Relaxed structures from a DFT study of interstitial F at the threading screw (c-type) dislocation in GaN (P63mc)

They can include metastable forms and reference structures, such as a clean host or a free molecule. Learned potentials proposed many of the starting structures, and made any amorphous part.

The defect in the dipole's cell (FGa336N336, charge -3), relaxed in r2SCAN:
673
Lattice="17.5781 -19.2567 2.5678 20.6375 19.2567 -2.5087 0 0 10.3674" pbc="T T T"
N 15.386 13.301 -1.407
N 16.969 10.535 -1.344
N 23.318 10.553 -1.302
N 24.898 13.325 -1.294
N 20.145 10.546 -1.245
N 18.557 13.305 -1.201
N 21.73 13.315 -1.166
N 20.134 16.075 -0.961
N 23.3 16.089 -0.997
Ga 13.75 8.707 -0.921
Ga 26.524 8.727 -0.887
Ga 15.348 11.458 -0.81
Ga 15.343 5.954 -0.655
Ga 24.942 5.967 -0.668
Ga 16.943 8.705 -0.684
Ga 23.338 8.716 -0.663
Ga 24.927 11.474 -0.732
Ga 20.141 8.712 -0.595
Ga 18.541 11.455 -0.625
Ga 21.737 11.463 -0.599
Ga 16.943 14.206 -0.592
Ga 18.543 5.964 -0.502
Ga 21.742 5.971 -0.502
Ga 20.135 14.207 -0.47
Ga 23.325 14.219 -0.514
N 4.242 3.243 -0.257
Ga 16.952 3.217 -0.316
Ga 20.146 3.225 -0.261
Ga 23.342 3.237 -0.317
Ga 18.536 16.954 -0.262
Ga 21.714 16.963 -0.235
Ga 12.194 0.469 0.031
Ga 15.376 0.471 0.004
Ga 18.557 0.472 0.02
Ga 21.732 0.481 0.033
Ga 24.905 0.504 0.037
N 7.487 3.235 0.047
N 32.724 3.162 0.027
N 9.26 0.385 0.231
Ga 2.627 2.289 0.224
Ga 16.999 -2.282 0.336
Ga 5.824 2.29 0.345
Ga 23.378 -2.262 0.418
Ga 34.405 2.252 0.371
N 28.254 -3.148 0.499
Ga 13.82 -2.28 0.49
N 9.048 5.959 0.496
N 31.25 6.032 0.463
Ga 26.595 -2.178 0.649
N 29.536 3.467 0.555
N 10.619 8.711 0.693
N 29.653 8.749 0.735
Ga 24.982 -5.005 0.793
N 8.945 -3.146 0.775
Ga 31.003 2.272 0.76
N 10.732 3.225 0.796
Ga 32.837 4.992 0.835
N 7.429 -5.924 0.918
Ga 12.24 -5.019 0.912
Ga 10.63 -2.239 0.94
Ga 9.047 2.389 0.856
Ga 7.393 5.034 0.865
N 28.028 6.024 0.932
N 12.222 5.953 0.968
N 13.793 8.707 1.035
Ga 10.65 -7.767 1.142
Ga 26.567 -7.773 1.085
N 31.413 -3.163 1.111
Ga 8.985 7.784 1.147
N 26.469 8.751 1.068
N 15.389 11.451 1.144
Ga 28.156 -4.976 1.191
N 29.484 0.99 1.218
N 24.894 11.501 1.223
N 5.814 -3.166 1.312
Ga 29.708 5.141 1.312
N 15.372 5.928 1.301
N 24.908 5.94 1.287
N 16.965 8.693 1.27
N 23.317 8.714 1.291
N 18.557 11.461 1.328
Ga 29.74 -7.775 1.439
Ga 9.061 -4.982 1.363
N 13.801 3.143 1.443
N 26.501 3.129 1.364
Ga 10.581 5.03 1.384
N 20.142 8.703 1.358
N 21.729 11.475 1.354
N 16.981 14.222 1.36
N 23.309 14.252 1.441
Ga 7.477 -7.769 1.498
N 34.552 -3.181 1.49
Ga 29.799 -2.109 1.459
N 18.552 5.937 1.453
N 21.733 5.943 1.453
Ga 12.163 7.793 1.533
Ga 28.1 7.835 1.548
N 20.143 14.232 1.483
N 16.968 3.171 1.64
N 23.323 3.175 1.64
Ga 13.754 10.547 1.639
Ga 31.332 -5.018 1.659
N 7.163 -0.374 1.659
N 20.142 3.184 1.694
Ga 26.517 10.575 1.718
N 18.557 16.992 1.691
N 21.719 17.001 1.72
Ga 5.877 -5.031 1.783
N 1.046 -0.412 1.842
N 4.172 -0.392 1.8
N 33.008 -0.366 1.816
Ga 26.543 5.026 1.815
Ga 15.345 7.789 1.838
Ga 15.36 13.274 1.821
Ga 7.398 -2.254 1.886
N 36.124 -0.417 1.897
N 29.898 -0.173 1.948
Ga 28.134 2.215 1.877
Ga 13.749 5.031 1.87
Ga 24.936 7.798 1.851
Ga 16.948 10.534 1.885
Ga 23.336 10.553 1.927
Ga 24.928 13.32 1.935
N 12.24 0.285 1.988
N 15.395 0.398 1.959
N 18.548 0.423 1.974
N 21.675 0.43 1.988
N 24.754 0.381 2.003
Ga 18.544 7.794 1.999
Ga 21.742 7.8 2.006
Ga 20.142 10.543 1.985
Ga 18.544 13.285 2.028
Ga 32.941 -2.278 2.102
F 27.38 0.25 2.103
Ga 12.226 2.222 2.058
Ga 16.946 5.047 2.103
Ga 23.343 5.051 2.097
Ga 21.736 13.298 2.063
N 18.603 -16.025 2.245
Ga 4.254 -2.28 2.183
N 2.62 2.353 2.181
Ga 20.144 5.054 2.173
Ga 23.324 16.057 2.231
N 15.375 -16.039 2.301
N 17.002 -2.336 2.291
N 20.18 -2.332 2.282
Ga 8.805 0.349 2.305
Ga 15.374 2.293 2.326
Ga 24.924 2.279 2.311
N 5.8 2.382 2.294
N 34.46 2.357 2.333
Ga 20.132 16.039 2.267
N 13.83 -2.362 2.442
N 23.362 -2.343 2.381
Ga 18.552 2.305 2.41
Ga 21.735 2.312 2.415
N 16.993 -13.295 2.501
N 20.206 -13.288 2.508
N 18.601 -5.077 2.497
N 18.601 -10.555 2.609
N 17.005 -7.818 2.636
N 20.202 -7.816 2.625
N 15.414 -5.08 2.591
N 21.791 -5.08 2.551
N 26.553 -2.418 2.625
Ga 2.614 0.463 2.582
Ga 5.723 0.476 2.579
N 13.777 -13.303 2.653
N 23.42 -13.287 2.687
N 15.398 -10.557 2.686
N 21.807 -10.553 2.686
N 24.979 -5.105 2.748
Ga 16.976 -0.452 2.715
Ga 20.117 -0.45 2.725
Ga 34.56 0.452 2.661
Ga 37.686 0.455 2.655
Ga 31.585 0.573 2.72
N 31.261 2.466 2.703
Ga 17 -16.976 2.791
N 13.815 -7.808 2.798
N 23.399 -7.82 2.762
Ga 13.832 -0.459 2.765
Ga 23.205 -0.449 2.773
N 8.954 2.271 2.809
N 7.42 5.065 2.819
N 32.854 5.109 2.793
N 12.212 -10.514 2.908
N 25.011 -10.549 2.917
N 12.229 -5.087 2.864
N 10.674 -2.421 2.9
N 26.599 -7.799 3.041
Ga 18.593 -3.208 2.994
Ga 21.761 -3.212 3.04
Ga 26.071 -0.633 2.978
Ga 4.201 3.214 2.97
Ga 15.402 -14.239 3.12
Ga 18.599 -14.226 3.056
Ga 21.79 -14.221 3.142
N 10.61 -7.764 3.099
N 28.19 -5.047 3.148
Ga 15.432 -3.211 3.078
Ga 10.713 -0.532 3.112
N 9.03 7.775 3.105
Ga 17.008 -11.48 3.238
Ga 20.195 -11.473 3.241
Ga 17.016 -5.967 3.213
Ga 20.19 -5.964 3.196
Ga 24.93 -3.255 3.224
Ga 32.9 3.238 3.225
Ga 15.424 -8.726 3.346
Ga 18.604 -8.721 3.263
Ga 21.785 -8.72 3.33
Ga 23.364 -5.972 3.328
N 9.007 -4.99 3.324
Ga 7.375 3.182 3.261
N 10.628 4.984 3.345
N 29.633 5.06 3.275
Ga 13.819 -11.481 3.385
Ga 23.382 -11.469 3.402
N 29.783 -7.787 3.396
Ga 13.849 -5.969 3.39
Ga 12.296 -3.236 3.37
N 29.889 -2.418 3.41
Ga 24.972 -8.712 3.543
N 7.428 -7.748 3.455
N 12.206 7.761 3.491
N 28.064 7.809 3.504
Ga 12.242 -8.692 3.573
Ga 26.557 -5.952 3.614
N 31.405 -5.064 3.609
N 13.791 10.534 3.595
Ga 10.662 -11.432 3.679
Ga 10.652 -5.929 3.729
N 5.842 -4.979 3.741
Ga 28.171 -3.197 3.689
Ga 8.98 5.93 3.721
Ga 31.296 5.957 3.696
N 26.486 10.568 3.673
N 7.426 -2.171 3.846
N 27.971 2.236 3.81
N 13.798 4.992 3.828
N 26.464 5.028 3.771
N 15.379 7.769 3.794
N 24.9 7.794 3.807
N 16.969 10.535 3.838
N 15.384 13.299 3.772
Ga 9.062 -8.684 3.902
Ga 28.151 -8.708 3.867
Ga 29.656 3.207 3.852
Ga 10.573 8.704 3.921
N 20.145 10.546 3.938
N 23.317 10.555 3.881
N 24.896 13.327 3.89
Ga 29.742 -5.949 4.021
Ga 9.078 -3.162 3.981
Ga 29.727 -0.593 3.975
N 12.248 2.179 4.003
Ga 10.57 3.147 3.994
N 18.556 7.78 3.952
N 21.73 7.789 3.959
Ga 29.701 8.725 3.962
N 18.556 13.303 3.981
N 21.728 13.317 4.017
Ga 7.476 -5.927 4.146
N 32.997 -2.263 4.05
N 4.255 -2.232 4.138
N 16.969 5.016 4.058
N 20.142 5.027 4.126
N 23.31 5.032 4.051
Ga 28.105 5.974 4.149
Ga 12.155 5.938 4.196
N 20.126 16.076 4.222
N 23.296 16.09 4.187
Ga 31.368 -3.257 4.33
N 15.385 2.25 4.28
N 24.877 2.261 4.267
Ga 13.75 8.705 4.263
Ga 26.521 8.729 4.3
N 18.558 2.267 4.365
N 21.726 2.272 4.371
Ga 15.348 11.457 4.373
Ga 5.896 -3.175 4.538
N 2.652 0.503 4.534
N 5.85 0.537 4.511
Ga 15.343 5.954 4.529
Ga 24.934 5.974 4.515
Ga 16.943 8.704 4.499
Ga 23.336 8.719 4.52
Ga 24.926 11.475 4.452
N 31.345 0.414 4.647
N 34.528 0.49 4.613
N 37.691 0.493 4.608
Ga 26.521 3.236 4.573
Ga 20.14 8.712 4.588
Ga 18.541 11.454 4.558
Ga 21.736 11.464 4.584
Ga 16.942 14.201 4.59
N 17.014 -16.914 4.749
Ga 34.525 -3.23 4.713
N 13.771 -0.509 4.721
N 16.965 -0.491 4.669
N 20.136 -0.486 4.679
N 23.28 -0.486 4.73
Ga 13.743 3.203 4.667
Ga 18.542 5.964 4.682
Ga 21.739 5.972 4.682
Ga 20.132 14.207 4.713
Ga 23.324 14.22 4.67
N 26.326 -0.524 4.842
N 18.586 -3.232 4.948
Ga 7.506 -0.404 4.9
Ga 27.97 0.465 4.871
N 4.246 3.244 4.926
Ga 16.951 3.217 4.868
Ga 20.142 3.226 4.923
Ga 23.33 3.236 4.86
Ga 18.523 16.951 4.921
Ga 21.708 16.963 4.949
N 18.604 -14.173 5.01
N 15.386 -3.234 5.033
N 21.782 -3.233 4.996
Ga 4.263 -0.448 5.035
N 15.408 -14.174 5.077
N 21.799 -14.164 5.096
Ga 1.066 -0.462 5.074
Ga 32.929 -0.513 5.055
Ga 36.102 -0.476 5.13
N 10.462 -0.406 5.092
N 17.004 -11.442 5.191
N 20.204 -11.439 5.194
N 18.604 -8.707 5.216
N 16.999 -5.971 5.167
N 20.2 -5.971 5.15
N 24.984 -3.243 5.184
Ga 12.193 0.469 5.215
Ga 15.373 0.471 5.189
Ga 18.549 0.474 5.209
Ga 21.706 0.485 5.237
N 7.488 3.235 5.231
N 32.842 3.231 5.182
N 13.806 -11.433 5.34
N 15.402 -8.704 5.299
N 21.806 -8.709 5.285
N 13.792 -5.96 5.346
N 23.402 -5.975 5.284
N 12.162 -3.205 5.332
Ga 24.827 0.527 5.281
N 23.407 -11.447 5.357
N 9.259 0.386 5.416
Ga 2.633 2.289 5.409
Ga 15.423 -16.055 5.522
Ga 18.603 -16.049 5.472
N 12.199 -8.693 5.529
N 25.01 -8.716 5.499
Ga 16.995 -2.283 5.521
Ga 20.176 -2.282 5.512
Ga 5.826 2.29 5.529
N 10.609 -11.444 5.637
N 26.608 -5.96 5.573
Ga 23.358 -2.275 5.602
Ga 34.469 2.262 5.56
N 31.25 5.98 5.65
Ga 17.01 -13.303 5.73
Ga 20.192 -13.297 5.738
N 10.588 -5.931 5.688
Ga 18.6 -5.038 5.728
N 28.224 -3.175 5.654
Ga 13.818 -2.28 5.675
N 9.048 5.958 5.68
Ga 18.603 -10.548 5.84
N 28.197 -8.722 5.825
Ga 15.42 -5.037 5.823
Ga 21.783 -5.037 5.783
Ga 31.279 2.248 5.801
N 29.6 3.223 5.804
Ga 13.833 -13.292 5.876
Ga 23.376 -13.302 5.914
Ga 15.422 -10.546 5.915
Ga 21.788 -10.547 5.917
N 9.018 -8.691 5.858
Ga 17.013 -7.793 5.867
Ga 20.196 -7.793 5.856
Ga 26.534 -2.264 5.864
N 10.618 8.708 5.877
N 29.657 8.735 5.917
Ga 13.831 -7.787 6.03
Ga 23.381 -7.794 5.995
N 29.789 -5.948 5.979
Ga 24.963 -5.033 5.992
N 8.944 -3.145 5.96
Ga 9.048 2.389 6.041
N 10.733 3.224 5.98
Ga 7.394 5.034 6.049
Ga 32.878 5.013 6.042
Ga 24.976 -10.553 6.145
Ga 12.24 -10.538 6.138
N 7.428 -5.923 6.103
Ga 12.239 -5.019 6.096
Ga 10.629 -2.239 6.124
N 28.059 5.972 6.1
N 12.223 5.951 6.152
N 13.794 8.7 6.219
Ga 10.648 -7.766 6.327
Ga 26.564 -7.784 6.268
N 31.392 -3.17 6.267
Ga 8.984 7.783 6.332
N 26.485 8.732 6.254
N 15.398 11.432 6.326
Ga 28.144 -5.001 6.368
N 24.9 11.494 6.407
Ga 9.061 -4.982 6.548
N 5.812 -3.165 6.496
N 26.515 3.159 6.532
Ga 29.722 5.035 6.462
N 15.374 5.924 6.485
N 24.915 5.944 6.472
N 16.969 8.684 6.453
N 20.145 8.699 6.542
N 23.321 8.713 6.475
N 18.563 11.452 6.511
N 21.732 11.472 6.538
N 16.996 14.199 6.543
Ga 29.739 -7.782 6.624
N 13.804 3.141 6.627
Ga 10.581 5.03 6.569
N 18.556 5.931 6.637
N 21.737 5.941 6.637
N 23.313 14.25 6.624
Ga 7.476 -7.768 6.682
N 34.539 -3.187 6.667
Ga 29.726 -2.241 6.66
Ga 12.163 7.791 6.717
Ga 28.117 7.799 6.727
N 20.149 14.229 6.666
Ga 31.331 -5.024 6.839
N 7.161 -0.373 6.844
N 16.975 3.168 6.825
N 23.342 3.175 6.819
Ga 13.756 10.54 6.823
N 28.247 0.332 6.858
N 20.157 3.177 6.879
Ga 26.524 10.563 6.9
N 18.567 16.986 6.874
N 21.724 17 6.903
Ga 5.876 -5.03 6.967
N 1.033 -0.412 7.028
N 4.167 -0.391 6.984
N 32.932 -0.405 6.994
Ga 28.18 2.278 6.99
Ga 26.549 5.038 7.004
Ga 15.347 7.785 7.022
Ga 24.939 7.798 7.037
Ga 15.378 13.249 7.006
Ga 7.396 -2.253 7.071
N 36.088 -0.419 7.085
N 15.406 0.396 7.145
Ga 13.75 5.03 7.054
Ga 16.955 10.523 7.07
Ga 23.34 10.551 7.111
Ga 24.932 13.315 7.118
N 29.545 -0.33 7.155
N 12.245 0.284 7.173
N 18.579 0.42 7.163
N 21.762 0.425 7.189
N 24.97 0.419 7.221
Ga 12.23 2.22 7.243
Ga 18.548 7.788 7.183
Ga 21.745 7.798 7.19
Ga 20.147 10.538 7.169
Ga 18.555 13.274 7.212
Ga 21.741 13.295 7.247
Ga 32.919 -2.309 7.295
Ga 16.949 5.044 7.287
Ga 23.348 5.053 7.28
N 18.614 -16.021 7.428
Ga 4.251 -2.279 7.367
N 2.617 2.353 7.365
Ga 20.149 5.05 7.357
Ga 23.328 16.055 7.414
N 15.409 -16.026 7.481
N 17.01 -2.336 7.475
N 20.198 -2.327 7.466
Ga 8.805 0.349 7.49
Ga 15.379 2.292 7.51
Ga 24.961 2.325 7.509
N 34.444 2.337 7.519
N 5.799 2.383 7.478
Ga 20.139 16.036 7.45
N 13.833 -2.363 7.625
N 23.399 -2.323 7.557
Ga 18.563 2.303 7.596
Ga 21.757 2.311 7.604
N 17.003 -13.288 7.684
N 20.21 -13.283 7.692
N 18.606 -5.072 7.681
N 21.802 -5.064 7.736
N 13.796 -13.287 7.836
N 18.606 -10.549 7.793
N 17.008 -7.814 7.82
N 20.207 -7.808 7.81
N 15.416 -5.08 7.776
N 26.633 -2.325 7.831
Ga 34.494 0.434 7.846
Ga 2.606 0.463 7.766
Ga 5.72 0.477 7.762
Ga 31.383 0.493 7.785
Ga 37.663 0.451 7.838
N 31.242 2.391 7.78
N 23.422 -13.286 7.871
N 15.404 -10.551 7.869
N 21.811 -10.546 7.871
N 23.406 -7.8 7.95
N 25 -5.047 7.947
Ga 13.838 -0.46 7.949
Ga 16.994 -0.451 7.898
Ga 20.17 -0.446 7.908
Ga 17.019 -16.974 7.978
N 13.813 -7.812 7.983
N 12.229 -5.089 8.048
Ga 23.364 -0.432 7.955
Ga 26.628 -0.401 8.002
N 8.953 2.271 7.993
N 7.42 5.066 8.003
N 32.847 5.063 7.998
N 12.206 -10.53 8.093
N 25.011 -10.548 8.101
N 10.675 -2.422 8.083
Ga 18.606 -14.222 8.241
N 26.594 -7.803 8.224
Ga 18.606 -3.202 8.178
Ga 21.792 -3.19 8.223
Ga 4.199 3.214 8.154
Ga 15.417 -14.23 8.306
Ga 21.792 -14.22 8.327
N 10.609 -7.769 8.283
N 28.184 -5.08 8.327
Ga 15.437 -3.21 8.261
Ga 10.715 -0.533 8.295
N 9.03 7.777 8.289
Ga 17.013 -11.474 8.422
Ga 20.198 -11.467 8.425
Ga 18.608 -8.716 8.447
Ga 17.021 -5.963 8.397
Ga 20.2 -5.954 8.38
Ga 24.991 -3.161 8.41
Ga 7.374 3.183 8.445
Ga 32.845 3.167 8.43
N 29.648 5.092 8.402
Ga 15.427 -8.722 8.53
Ga 21.792 -8.709 8.515
Ga 23.382 -5.942 8.511
N 9.008 -4.992 8.508
N 10.628 4.985 8.529
Ga 13.827 -11.473 8.572
Ga 23.382 -11.468 8.587
N 7.432 -7.754 8.639
N 29.784 -7.799 8.58
Ga 13.85 -5.971 8.573
Ga 12.298 -3.237 8.554
N 29.921 -2.604 8.579
Ga 24.97 -8.712 8.728
N 12.205 7.763 8.675
N 28.069 7.804 8.683
Ga 12.239 -8.701 8.756
Ga 26.55 -5.957 8.8
N 31.428 -5.113 8.79
N 13.791 10.537 8.78
Ga 10.655 -11.461 8.86
Ga 10.653 -5.932 8.913
N 5.845 -4.981 8.925
Ga 28.175 -3.251 8.905
N 28.029 2.261 8.94
Ga 8.979 5.932 8.905
Ga 31.297 5.968 8.876
N 26.488 10.565 8.855
N 7.428 -2.172 9.029
Ga 29.681 3.279 9.029
N 13.798 4.992 9.012
N 26.483 5.021 8.964
N 15.378 7.77 8.978
N 24.903 7.789 8.991
Ga 9.063 -8.695 9.085
Ga 28.149 -8.71 9.052
N 18.556 7.78 9.136
N 21.731 7.789 9.143
Ga 10.573 8.707 9.104
Ga 29.704 8.724 9.145
Ga 29.749 -5.963 9.203
Ga 9.079 -3.164 9.164
N 33.026 -2.324 9.234
Ga 29.763 -0.823 9.202
N 12.247 2.179 9.188
Ga 10.57 3.148 9.177
N 16.969 5.016 9.242
N 23.313 5.033 9.233
Ga 7.478 -5.931 9.33
N 4.258 -2.233 9.322
N 20.144 5.027 9.31
Ga 28.119 5.973 9.343
Ga 12.154 5.939 9.379
Ga 31.412 -3.322 9.542
N 15.386 2.25 9.463
N 18.56 2.267 9.549
N 24.896 2.286 9.457
N 31.342 0.212 9.645
N 21.734 2.276 9.557
Ga 5.898 -3.176 9.721
N 2.651 0.503 9.717
N 5.85 0.537 9.694
N 34.519 0.475 9.793
N 37.687 0.491 9.789
Ga 26.566 3.221 9.77
N 17.005 -16.917 9.934
Ga 34.548 -3.255 9.899
N 13.773 -0.51 9.904
N 16.97 -0.49 9.851
N 20.149 -0.484 9.858
N 23.32 -0.479 9.898
Ga 13.743 3.203 9.85
N 26.518 -0.382 9.992
N 18.592 -3.229 10.132
Ga 7.506 -0.404 10.083
Ga 28.227 0.593 10.054
N 18.602 -14.175 10.195
N 15.389 -3.233 10.216
N 21.798 -3.222 10.179
Ga 32.919 -0.534 10.201
Ga 4.262 -0.448 10.217
N 15.404 -14.185 10.261
N 21.799 -14.164 10.28
N 20.205 -5.966 10.333
Ga 1.065 -0.461 10.255
Ga 36.099 -0.477 10.308
N 10.462 -0.407 10.274
N 17.004 -11.446 10.375
N 20.205 -11.438 10.378
N 18.606 -8.707 10.4
N 17.001 -5.971 10.35
N 25.027 -3.187 10.368
N 13.803 -11.447 10.527
N 23.408 -11.445 10.541
N 15.402 -8.708 10.484
N 21.811 -8.703 10.468
N 13.794 -5.96 10.529
N 23.416 -5.957 10.466
N 12.164 -3.205 10.516
Ga 15.405 -16.068 10.712
Ga 18.597 -16.052 10.657
N 12.202 -8.692 10.71
N 25.013 -8.71 10.684
Ga 20.185 -2.279 10.692
N 10.616 -11.439 10.813
N 26.619 -5.947 10.759
Ga 17.006 -13.308 10.914
Ga 20.191 -13.298 10.921
N 10.59 -5.932 10.871
Ga 18.603 -5.037 10.91
Ga 18.602 -10.549 11.023
N 9.02 -8.692 11.041
N 28.197 -8.717 11.009
Ga 20.198 -7.791 11.039
Ga 15.422 -5.037 11.006
Ga 21.79 -5.03 10.963
Ga 13.826 -13.313 11.065
Ga 23.376 -13.3 11.098
Ga 15.42 -10.552 11.1
Ga 21.79 -10.544 11.1
Ga 17.014 -7.795 11.051
Ga 13.833 -7.787 11.213
Ga 23.387 -7.784 11.176
N 29.792 -5.94 11.163
Ga 12.243 -10.536 11.32
Ga 24.977 -10.549 11.329
